Relaxed surfaces of O5FCs8CrN9 (P1)

Miller indices refer to the conventional cell with roughly a = 8.2 Å, b = 8.2 Å, c = 9.0 Å, alpha = 99.8°, beta = 110.1°, gamma = 84.0°. A slab's termination, or an adsorbate's site, needn't be the most stable one. Unless it was free, the lattice is the bulk crystal's, which may come from another functional.

A (001) slab (4 Cr, 32 Cs, 4 F, 36 N and 20 O atoms), relaxed in r2SCAN+rVV10 with the first 48 atoms held:
96
Lattice="-0.8477 8.1666 0 -16.4156 0 0 0 0 33.019" pbc="T T F"
N -14.532 3.703 13.407
N -6.325 3.703 13.407
N -13.677 2.897 13.516
N -5.47 2.897 13.516
N -12.824 2.087 13.606
N -4.616 2.087 13.606
Cr -9.645 7.277 13.66
Cr -1.437 7.277 13.66
Cs -9.555 2.808 13.918
Cs -1.348 2.808 13.918
O -15.953 0.334 14.029
O -7.746 0.334 14.029
O -9.086 5.854 14.247
O -0.878 5.854 14.247
Cs -14.197 6.936 14.162
Cs -5.99 6.936 14.162
O -11.139 7.594 14.255
O -2.931 7.594 14.255
Cs -14.771 1.757 16.51
Cs -6.563 1.757 16.51
Cs -11.088 5.659 16.664
Cs -2.88 5.659 16.664
N -14.272 4.867 16.946
N -6.065 4.867 16.946
N -10.754 1.717 17.134
N -2.547 1.717 17.134
N -9.829 2.45 17.114
N -1.621 2.45 17.114
N -14.961 5.803 17.142
N -6.754 5.803 17.142
N -11.679 0.99 17.165
N -3.471 0.99 17.165
N -15.645 6.742 17.339
N -7.437 6.742 17.339
Cs -9.549 8.059 19.302
Cs -1.342 8.059 19.302
O -11.236 5.878 19.402
O -3.028 5.878 19.402
Cs -12.646 3.52 19.47
Cs -4.439 3.52 19.47
Cs -16.786 4.179 19.485
Cs -8.578 4.179 19.485
F -14.885 1.841 19.556
F -6.677 1.841 19.556
Cs -13.432 7.632 19.709
Cs -5.224 7.632 19.709
O -10.415 1.946 20.342
O -2.208 1.946 20.342
Cs -9.586 2.879 8.306
Cs -1.555 2.945 8.277
Cs -5.914 6.976 8.357
N -14.872 3.335 8.514
N -9.029 7.99 8.606
N -13.786 2.936 8.713
N -2.82 6.048 8.726
N -9.634 6.981 8.718
N -2.2 7.057 8.735
N -4.698 1.98 8.771
N -5.441 2.894 8.782
N -6.192 3.801 8.822
N -10.229 5.975 8.839
N -1.595 8.062 8.757
N -12.705 2.525 8.95
Cs -16.19 5.226 10.727
Cs -11.135 0.474 10.807
Cs -15.263 1.205 11.058
O -9.623 2.828 11.089
O -1.514 3.031 11.101
Cs -8.036 5.07 11.12
Cs -2.901 0.669 11.165
Cs -7.08 1.256 11.177
Cs -11.945 4.643 11.196
F -5.933 7.007 11.218
Cs -3.72 4.721 11.37
F -14.122 6.962 11.46
O -9.745 7.177 12.024
O -1.547 7.166 12.024
N -6.118 5.031 21.806
N -6.953 5.864 21.806
N -7.778 6.703 21.765
N -15.995 6.613 21.889
Cr -10.385 2.016 21.988
Cr -2.104 2.003 21.993
N -15.145 5.793 21.954
N -14.324 4.955 22.053
Cs -2.992 5.764 22.103
Cs -14.832 1.636 22.305
Cs -10.945 5.768 22.262
Cs -6.722 1.794 22.439
O -9.358 3.238 22.391
O -1.048 3.267 22.401
O -9.804 0.591 22.545
O -1.467 0.577 22.516
O -11.916 2.329 22.505
O -3.603 2.305 22.58
Cs -16.497 4.744 24.425

A (001) slab (2 Cr, 16 Cs, 2 F, 18 N and 10 O atoms), relaxed in r2SCAN+rVV10 with the first 17 atoms held:
48
Lattice="8.2078 0 0 -0.8477 8.1666 0 0 0 30.7647" pbc="T T F"
N 1.883 3.703 13.407
N 2.738 2.897 13.516
N 3.591 2.087 13.606
Cr 6.771 7.277 13.66
Cs 6.86 2.808 13.918
O 0.462 0.334 14.029
O 7.33 5.854 14.247
Cs 2.218 6.936 14.162
O 5.277 7.594 14.255
Cs 1.644 1.757 16.51
Cs 5.328 5.659 16.664
N 2.143 4.867 16.946
N 5.661 1.717 17.134
N 6.587 2.45 17.114
N 1.454 5.803 17.142
N 4.737 0.99 17.165
N 0.77 6.742 17.339
Cs 6.797 2.755 8.345
Cs 2.299 6.951 8.312
N 7.378 7.724 8.635
N 3.562 1.955 8.687
N 2.799 2.851 8.737
N 6.408 7.057 8.697
N 2.031 3.742 8.814
N 5.437 6.392 8.761
O 6.653 2.941 10.928
Cs 0.174 5.082 11.144
F 2.22 7.027 11.091
Cs 1.127 1.218 11.185
Cs 5.259 0.597 11.268
Cs 4.482 4.694 11.297
O 6.666 7.177 12.006
O 5.238 5.845 19.391
Cs 6.893 8.023 19.403
F 1.557 1.804 19.456
Cs 3.725 3.565 19.495
Cs -0.384 4.163 19.522
Cs 3.003 7.688 19.79
O 5.957 1.939 20.199
Cr 5.996 1.976 21.849
N 2.083 5.029 21.818
N 1.246 5.858 21.821
N 0.414 6.693 21.782
O 7.023 3.192 22.277
O 6.582 0.535 22.359
O 4.473 2.276 22.369
Cs 5.378 5.695 22.386
Cs 1.456 1.783 22.477

A (10-2) slab (3 Cr, 24 Cs, 3 F, 27 N and 15 O atoms), relaxed in r2SCAN+rVV10 with the first 24 atoms held:
72
Lattice="8.2078 0 0 0.1819 15.7679 0 0 0 28.8035" pbc="T T F"
Cs 7.706 12.547 12.499
O 3.489 1.875 12.556
Cs 3.381 11.97 12.619
O 0.943 2.764 12.843
N 2.254 8.643 13.129
Cs 6.093 3.275 13.269
Cr 2.437 2.72 13.515
N 1.328 9.276 13.498
O 1.694 13.875 13.685
O 2.996 4.238 13.767
N 0.404 9.91 13.855
Cs 5.519 8.912 14.007
Cs 4.352 15.362 14.511
Cs 0.102 0.146 14.871
O 2.333 1.943 14.96
N 5.493 12.053 14.982
N 5.758 5.623 15.616
N 6.176 12.746 15.645
F 6.071 1.618 15.684
Cs 2.527 6.652 15.654
N 6.613 6.364 15.949
Cs 1.842 12.616 16.126
N 7.466 7.1 16.3
N 6.865 13.438 16.305
Cs 2.559 5.342 7.957
O 2.531 10.858 8.295
Cs 6.832 5.878 8.413
O 8.211 11.776 8.81
Cs 5.159 12.301 8.955
O 0.871 6.678 9.269
Cr 1.556 11.681 9.326
N 1.446 2.809 9.401
N 0.313 3.01 9.646
O 2.216 13.15 9.632
Cs 4.483 2.025 9.907
N 7.387 3.223 9.89
Cs 3.269 8.569 10.121
N 4.327 5.227 10.49
Cs 7.689 8.967 10.547
O 1.551 10.828 10.75
F 5.336 10.355 11.027
N 5.128 5.831 11.114
N 5.02 14.644 11.062
Cs 1.704 15.535 11.355
N 5.878 15.285 11.562
N 5.942 6.441 11.705
Cs 1.063 5.603 11.854
N 6.537 0.168 12.066
Cs 0.147 3.732 16.637
O 4.499 8.586 16.783
O 1.971 9.492 16.907
Cs 4.055 3.212 17.003
O 4.014 11.139 17.51
N 3.29 15.498 17.486
Cr 3.462 9.6 17.581
Cs 7.109 10.276 17.658
N 2.143 0.35 17.75
N 1.177 0.978 18.003
O 2.174 5.011 18.045
Cs 6.265 0.059 18.36
Cs 5.02 6.552 18.952
Cs 1.006 7.336 19.205
O 3.372 9.155 19.157
N 6.761 3.618 19.34
N 0.735 12.72 19.27
N 7.811 12.87 19.557
F 6.774 8.481 19.665
N 5.783 3.099 19.757
N 6.67 13.011 19.822
N 4.801 2.574 20.134
Cs 1.71 3.358 20.131
Cs 3.732 12.032 20.189

A (100) slab (2 Cr, 16 Cs, 2 F, 18 N and 10 O atoms), relaxed in r2SCAN+rVV10 with the first 20 atoms held:
48
Lattice="8.2078 0 0 -1.5134 8.8232 0 0 0 31.1788" pbc="T T F"
Cs 0.329 0.731 12.939
N 4.663 1.229 12.963
O 0.181 3.386 13.645
N 3.579 5.832 13.699
N 5.352 0.733 13.78
N 4.434 5.666 14.495
Cs 0.348 6.015 14.713
Cs 2.839 2.898 15.274
N 5.287 5.481 15.288
Cs 6.978 2.665 15.89
N 1.588 0.086 16.115
Cs 3.34 8.109 16.567
N -0.851 8.685 16.813
O 2.158 5.297 17.082
F 4.74 2.186 17.503
N 6.432 8.472 17.508
O 1.001 2.963 17.665
O -0.388 5.208 18.012
Cr 1.106 4.541 18.113
Cs 4.761 4.901 18.602
Cs 5.974 4.225 7.79
N 6.141 1.256 9.133
Cs 2.934 1.463 9.301
N 7.095 1.893 9.403
O 7.106 6.016 9.538
N -0.188 2.58 9.646
F 4.082 4.345 9.641
O 1.35 7.212 9.8
O -0.896 8.605 10.182
Cr -0.2 7.136 10.341
Cs 4.268 7.246 10.552
Cs 1.785 4.353 11.5
O -0.235 6.744 11.942
Cs 6.21 4.121 12.012
N 3.939 1.733 12.181
Cs 2.731 1.255 19.318
O 1.714 4.62 19.629
Cs 6.914 1.632 19.836
N 3.702 7.659 19.88
Cs -0.901 7.11 20.479
N 2.943 7.355 20.733
O 0.933 1.024 21.447
N 2.181 7.066 21.579
N 6.091 4.347 21.654
N 5.17 3.62 21.772
N 4.261 2.875 21.855
Cs 1.057 3.747 22.215
Cs 2.65 0.495 23.297

A (010) slab (4 Cr, 32 Cs, 4 F, 36 N and 20 O atoms), relaxed in r2SCAN+rVV10 with the first 46 atoms held:
96
Lattice="3.0791 8.4059 0 -13.3417 8.4059 0 0 0 32.5401" pbc="T T F"
Cs -10.531 9.842 12.584
Cs -2.32 9.842 12.584
N 0.379 3.76 13.661
N -4.752 12.166 13.661
Cs -2.783 4.632 13.894
N -4.693 7.765 13.884
Cs -7.914 13.037 13.894
N -9.824 16.17 13.884
N 1.384 4.039 14.21
F -8.009 10.008 14.226
F 0.202 10.008 14.226
N -3.747 12.445 14.21
Cs -7.874 7.113 14.652
Cs 0.336 7.113 14.652
N -12.014 7.767 14.659
N -3.804 7.767 14.659
N -5.824 4.317 14.765
N -10.956 12.722 14.765
N -11.12 7.787 15.429
N -2.91 7.787 15.429
Cs -0.277 1.742 16.27
Cs -5.408 10.148 16.27
Cs -9.448 10.435 16.589
Cs -1.238 10.435 16.589
N -1.7 4.411 16.954
N -6.832 12.817 16.954
O -8.214 7.466 17.744
O -0.003 7.466 17.744
N -2.328 4.584 17.933
Cs -6.283 5.06 17.941
N -7.459 12.99 17.933
Cs -11.415 13.466 17.941
O -11.648 10.739 18.209
O -3.437 10.739 18.209
O -7.653 9.866 18.749
O 0.558 9.866 18.749
Cs -11.5 7.954 18.765
Cs -3.289 7.954 18.765
N -2.961 4.747 18.917
N -8.093 13.153 18.917
Cr -7.744 8.262 19.097
Cr 0.467 8.262 19.097
O -6.271 7.74 19.586
O 1.94 7.74 19.586
Cs -0.301 2.704 20.077
Cs -5.433 11.11 20.077
Cs 1.702 8.544 8.343
Cs -10.365 9.049 8.296
Cs -2.255 9.201 8.376
N -2.686 2.899 8.863
N -9.768 12.147 8.947
Cs 0.455 3.806 9.521
O -1.303 6.409 9.583
O -12.644 9.325 9.732
O -9.319 6.209 9.802
N -3.202 3.278 9.851
N -9.213 12.024 9.98
Cs -4.097 12.358 10.152
O -3.926 9.633 10.266
O -8.765 8.693 10.601
O -0.398 8.696 10.587
N -3.716 3.649 10.847
Cs -4.289 6.877 10.796
Cr -0.57 7.085 10.884
Cs -9.386 15.07 10.859
N -8.671 11.936 11.022
O 0.923 6.43 11.101
Cr -8.785 7.113 11.052
O -7.276 6.664 11.517
Cs -6.355 9.823 11.867
Cs -1.167 1.449 12.007
O -1.51 6.895 12.225
O -9.824 6.98 12.332
O -8.845 8.05 20.307
O -0.624 8.064 20.314
Cs -1.47 10.966 20.687
Cs -9.63 11.008 20.805
N 1.001 5.161 21.394
N -5.037 5.657 21.529
N -6.101 5.277 21.826
N -11.241 13.761 21.765
N -11.837 8.97 21.941
Cs -7.182 14.11 21.908
Cs -2.03 5.623 22.041
N -3.757 9.128 21.956
N -7.188 4.906 22.125
N -10.145 13.968 22.137
F -2.223 2.751 22.313
Cs -6.959 8.234 22.626
Cs 1.561 8.426 22.571
F -6.93 11.163 22.629
N -10.935 8.753 22.674
N -3.767 8.552 22.991
N -10.018 8.531 23.374
N -3.82 8.015 24.035
Cs -4.768 11.228 24.225

A (11-1) slab (2 Cr, 16 Cs, 2 F, 18 N and 10 O atoms), relaxed in r2SCAN+rVV10 with the first 15 atoms held:
48
Lattice="9.8483 0 0 4.8328 9.8747 0 0 0 27.5887" pbc="T T F"
Cs 8.785 1.858 12.234
Cs 11.011 6.84 12.425
N 2.392 1.934 12.538
Cs 7.201 5.66 13.028
F 6.244 3.007 13.129
O 8.557 8.056 13.189
Cs 5.129 0.496 13.664
O 13.14 9.142 13.924
Cs 3.708 4.233 14.296
N 9.886 4.242 14.292
Cs 6.35 9.207 14.36
O 12.296 6.908 15.209
N 10.348 4.045 15.36
Cr 12.705 8.504 15.37
O 11.383 9.313 15.918
O 9.17 4.761 8.133
Cs 9.209 0.383 8.745
Cs 11.856 5.016 9.031
N 11.565 8.072 9.24
Cr 8.424 4.423 9.539
O 7.944 2.833 9.57
O 7.112 5.371 9.787
N 11.344 9.007 9.922
N 1.95 1.746 10.226
Cs 5.21 3.09 10.511
Cs 8.044 8.377 10.514
N 6.298 0.068 10.608
O 9.507 4.67 10.764
N 4.905 8.169 10.938
N 4.516 7.08 11.152
N 2.171 1.84 11.385
N 4.129 5.988 11.373
N 6.112 5.807 15.881
Cs 7.503 2.628 16.136
Cs 9.344 7.176 16.235
N 10.802 3.856 16.43
O 13.931 8.641 16.443
N 3.418 0.501 16.573
N 3.902 1.561 16.759
N 4.398 2.614 16.943
N 6.346 6.076 17.008
Cs 3.278 5.777 17.881
N 6.578 6.344 18.129
Cs 0.643 0.628 18.327
O 8.277 1.98 18.603
F 10.785 6.903 18.697
Cs 6.294 0.103 18.837
Cs 8.941 4.486 19.36

A (101) slab (3 Cr, 24 Cs, 3 F, 27 N and 15 O atoms), relaxed in r2SCAN+rVV10 with the first 31 atoms held:
72
Lattice="8.2078 0 0 -2.3611 13.8758 0 0 0 30.8858" pbc="T T F"
Cs -1.348 8.937 12.707
F 3.044 4.203 12.903
N 3.591 8.172 12.89
N 3.132 0.26 13.086
Cs 5.328 12.865 13.196
O -0.694 4.759 13.469
N 1.454 13.266 13.492
Cs 1.019 2.491 13.868
N 2.143 12.4 13.896
O 0.462 7.024 14.28
Cs 5.345 2.393 14.45
Cr -0.589 5.823 14.718
O 6.124 6.434 15.004
O 7.541 0.806 15.256
Cs 3.066 5.851 15.324
Cs 1.644 9.649 15.412
N -1.621 10.566 15.48
N 5.661 9.992 15.936
O -0.03 5.036 16.041
Cs -0.37 13.371 16.341
N 4.737 9.429 16.396
N 2.731 2.811 16.659
Cs 3.769 12.836 16.724
N 3.586 2.231 17.228
Cs 7.708 2.401 17.604
N 4.439 1.637 17.786
F 1.531 11.543 17.799
N 1.618 7.6 17.983
Cs 6.175 6.329 18.092
N 2.302 6.73 18.388
O 6 12.099 18.366
Cs 6.999 5.356 8.357
O -1.576 11.205 8.384
N 2.274 6.627 8.473
N 3.038 5.76 8.707
N 3.797 4.894 8.963
Cs 0.332 9.079 8.976
Cs 4.626 8.976 9.433
O -0.912 13.513 9.646
Cr -1.64 12.05 9.783
O 6.74 7.373 10.092
O 4.995 12.142 10.284
Cs 2.787 2.253 10.505
N -0.296 3.249 10.57
Cs 1.979 12.42 10.57
N 6.978 2.628 10.936
O -0.778 11.182 10.904
N 6.038 2.026 11.311
Cs 1.163 6.021 11.517
N 1.984 9.374 11.652
Cs 5.284 5.515 11.803
N 2.793 8.781 12.273
N 3.019 5.888 18.786
Cs -0.472 9.844 18.806
O 1.327 0.491 19.114
Cs 3.888 9.617 19.383
Cr -2.085 13.184 19.6
O 4.633 13.8 19.852
N -0.496 4.388 20.204
Cs 1.631 13.246 20.184
Cs 2.424 3.2 20.315
N 5.482 3.641 20.331
N 6.597 4 20.285
O 6.123 8.153 20.361
O -1.471 12.406 20.903
Cs 0.708 7.006 21.232
N 1.357 10.261 21.604
Cs 4.845 6.264 22.085
N 2.29 9.747 22.12
F 2.385 5.141 22.224
Cs 6.372 9.975 22.446
N 3.224 9.21 22.59

A (-111) slab (3 Cr, 24 Cs, 3 F, 27 N and 15 O atoms), relaxed in r2SCAN+rVV10 with the first 28 atoms held:
72
Lattice="9.8483 0 0 -3.7231 11.6118 0 0 0 30.8905" pbc="T T F"
Cs 1.961 6.473 12.948
Cs 3.478 1.331 13.072
N 0.348 3.005 13.066
N -1.347 10.017 13.591
N -1.061 8.915 13.894
Cs 7.288 2.112 14.143
N 0.817 3.362 14.09
Cs 5.617 8.099 14.069
N -0.777 7.81 14.192
O 4.85 10.985 14.646
Cs 1.903 10.146 14.966
N 1.292 3.724 15.103
F 3.076 7.395 15.345
O 4.834 1.548 15.464
Cs 4.311 4.326 15.472
Cr 5.259 11.075 16.247
O 6.472 10.027 16.582
O 9.417 0.991 16.651
N 7.628 4.263 16.704
N 7.18 5.354 16.719
Cs 0.539 6.434 16.738
N 6.718 6.44 16.746
Cs 2.627 0.571 16.784
O 3.937 10.661 17.133
Cs 6.239 1.44 17.824
Cs 4.033 7.91 17.948
N 0.903 9.584 17.943
N 2.931 4.984 18.467
Cs -0.32 6.31 7.846
N 8.406 3.643 8.81
N 6.975 7.611 8.925
N 8.553 2.509 9.101
N 8.7 1.382 9.403
Cs 5.495 1.699 9.419
Cs 3.63 7.329 9.539
O 4.313 4.41 9.909
N 6.904 8.126 9.981
Cs 1.56 3.359 10.137
F 2.955 0.73 10.239
O 0.863 6.71 10.156
Cs 0.017 9.447 10.701
N 6.848 8.624 11.049
Cr 4.745 4.517 11.491
Cs -1.552 5.623 11.525
O 5.988 3.49 11.792
O 5.151 6.06 11.859
N 2.916 10.409 11.93
N 2.524 11.521 11.906
Cs 6.135 11.499 11.866
N 3.288 9.293 11.975
O 3.44 4.09 12.395
N 3.302 3.931 18.838
Cs -2.033 8.627 18.897
N 1.431 9.892 18.948
Cs 0.03 2.945 19.121
N 3.687 2.882 19.208
O -0.888 5.807 19.347
N 1.932 0.158 19.868
Cs 6.166 5.093 19.934
N 1.975 10.201 19.945
Cs 4.974 10.909 20.282
F 7.29 2.024 20.447
O 5.438 8.056 20.576
Cr -0.382 6.042 20.915
N -1.806 11.457 21.009
O -0.097 7.644 21.146
O 0.976 5.182 21.19
Cs 4.808 1.15 21.462
Cs 2.883 7.45 21.586
O -1.602 5.58 21.904
N -1.825 11.151 22.145
Cs 7.16 8.164 22.726

A (011) slab (2 Cr, 16 Cs, 2 F, 18 N and 10 O atoms), relaxed in r2SCAN+rVV10 with the first 22 atoms held:
48
Lattice="8.2104 0 0 3.9265 12.5274 0 0 0 27.7046" pbc="T T F"
O 4.842 5.784 11.738
N 8.59 10.363 11.788
Cs 7.062 7.59 11.951
N 9.595 10.93 12.028
N 10.596 11.5 12.273
O 4.281 3.3 12.518
Cs 2.811 7.892 12.463
Cs 9.205 4.332 12.983
Cr 4.75 4.782 13.038
F 5.333 9.078 13.612
O 6.223 4.698 13.749
N 2.584 0.457 13.884
O 3.642 5.413 14.093
Cs 6.211 1.589 14.22
N 1.956 1.221 14.521
N 8.649 7.143 14.797
Cs 7.933 10.504 15.083
Cs 3.893 10.929 15.142
N 1.323 1.979 15.168
N 9.538 7.645 15.388
Cs 5.467 7.141 15.805
N 10.432 8.157 15.963
F 5.213 2.997 8.709
N 6.126 7.561 8.824
Cs 9.324 8.322 9.022
N 5.202 8.146 9.256
Cs 7.338 4.573 9.432
Cs 3.256 4.861 9.463
N 4.282 8.733 9.71
N 1.648 1.957 10.207
Cs 4.737 1.173 10.53
O 9.324 6.304 10.713
N 0.634 1.907 10.805
N 7.832 1.872 11.411
Cs 5.365 11.259 11.475
O 9.968 12.231 16.542
Cs 2.19 4.76 16.59
O 5.828 11.896 17.006
N 5.126 3.892 17.064
N 6.279 4.141 17.099
N 7.426 4.392 17.132
O 5.058 9.419 17.588
Cs 4.107 0.981 17.829
Cs 7.996 1.247 17.859
Cr 5.74 10.773 18.228
Cs 10.28 10.091 18.511
O 7.259 10.519 18.774
O 4.744 11.39 19.368

A (1-11) slab (3 Cr, 24 Cs, 3 F, 27 N and 15 O atoms), relaxed in r2SCAN+rVV10 with the first 27 atoms held:
72
Lattice="11.0754 0 0 -3.3067 11.7371 0 0 0 29.1162" pbc="T T F"
Cs 6.784 11.358 12.346
Cs 4.688 3.982 12.544
Cs 2.677 10.517 12.48
O 8.833 2.364 12.717
O 6.275 1.613 12.836
Cs 0.712 3.275 12.826
Cs -0.871 9.034 13.025
Cr 7.595 1.976 13.745
N 5.157 8.909 13.923
N 5.541 7.797 14.011
N 5.91 6.679 14.091
Cs 2.372 6.982 14.335
N -0.624 5.9 14.508
O 7.996 0.667 14.645
O 7.223 3.244 14.714
F 2.954 4.052 14.741
O 1.154 9.871 14.688
Cs 3.829 0.871 15.011
N 0.475 1.014 15.202
N -2.794 10.398 15.325
N -2.816 11.575 15.265
N -1.362 5.896 15.43
N 8.985 5.898 16.354
Cs 3.35 10.27 16.45
Cs 5.13 4.556 16.636
Cs 1.022 3.714 16.77
Cs -0.273 8.917 16.834
N 9.784 2.669 7.951
O 8.633 8.497 8.123
Cs 8.126 5.437 8.228
Cs 6.965 11.046 8.236
Cs 2.075 10.004 8.758
N 10.337 2.364 8.95
Cs 3.831 3.911 8.896
Cr -1.936 8.61 9.684
O -0.425 9.217 9.807
F 4.666 10.709 9.767
N -0.218 2.009 9.946
N 4.343 0.94 10.021
O 6.066 4.813 9.971
Cs 7.351 2.023 10.114
O 9.057 7.121 10.383
O 8.079 9.604 10.48
Cs 5.729 7.591 10.715
N 2.562 7.743 10.813
N 2.352 6.591 10.94
N 3.626 0.937 10.963
N 2.158 5.44 11.085
N 2.928 0.945 11.907
Cs 8.225 5.28 12.526
O 3.912 7.302 16.836
O 1.361 6.583 17.058
Cs 6.776 8.068 17.225
N 5.504 1.087 17.861
Cr 2.699 6.999 17.926
N 4.441 1.575 17.986
N 3.377 2.071 18.053
Cs 8.416 2.541 18.376
N 5.763 10.588 18.544
O 2.351 8.356 18.771
Cs 0.649 0.489 18.873
O 3.111 5.744 18.873
F -0.398 10.639 19.028
N 7.062 5.552 19.159
O -0.013 3.292 19.271
Cs -0.817 5.818 19.459
N 5.354 11.156 19.499
N 6.354 4.709 19.604
N 5.667 3.842 19.992
Cs 1.947 10.809 20.333
N 8.268 0.013 20.432
Cs 2.431 3.565 20.617

A (10-1) slab (2 Cr, 16 Cs, 2 F, 18 N and 10 O atoms), relaxed in r2SCAN+rVV10 with the first 21 atoms held:
48
Lattice="8.2078 0 0 -0.6658 9.8258 0 0 0 29.701" pbc="T T F"
O 4.337 2.747 12.405
N 6.176 6.818 13.034
O 1.791 3.421 13.053
Cs 4.352 9.666 13.163
Cs 1.842 6.49 13.41
Cr 3.285 3.086 13.638
Cs 0.949 0.178 13.728
Cs 6.94 3.692 13.66
N 6.865 7.15 13.931
O 3.844 4.34 14.531
O 3.18 1.754 14.596
F 6.919 1.144 15.105
N 3.101 8.578 15.888
N 2.176 8.986 16.498
N 6.606 4.773 16.799
Cs 6.367 8.435 16.796
Cs 4.894 1.966 16.889
Cs 1.012 2.538 17.034
N 1.251 9.399 17.097
Cs 3.375 5.682 17.285
N 7.461 5.294 17.424
F 5.793 6.647 8.73
Cs 3.414 7.764 9.56
N 5.534 0.819 9.879
Cs 5.476 4.238 9.884
N 2.258 4.844 10.13
Cs 7.582 8.036 10.257
Cs 2.35 1.571 10.452
N 6.46 1.078 10.554
N 1.175 4.95 10.579
N 0.099 5.07 11.047
N 7.383 1.326 11.25
O 1.87 8.805 11.766
N 5.458 6.514 12.157
N 0.116 5.783 18.067
N 7.03 1.011 18.996
O 3.387 3.274 18.98
O 5.375 6.851 19.247
N 7.807 1.313 19.834
O 2.828 7.507 19.947
Cs 5.861 4.026 20.002
Cs 3.517 0.752 20.224
Cs -0.283 8.095 20.247
Cr 4.364 7.252 20.51
N 0.382 1.608 20.66
Cs 1.837 4.569 20.704
O 4.947 8.599 21.218
O 4.351 5.98 21.541
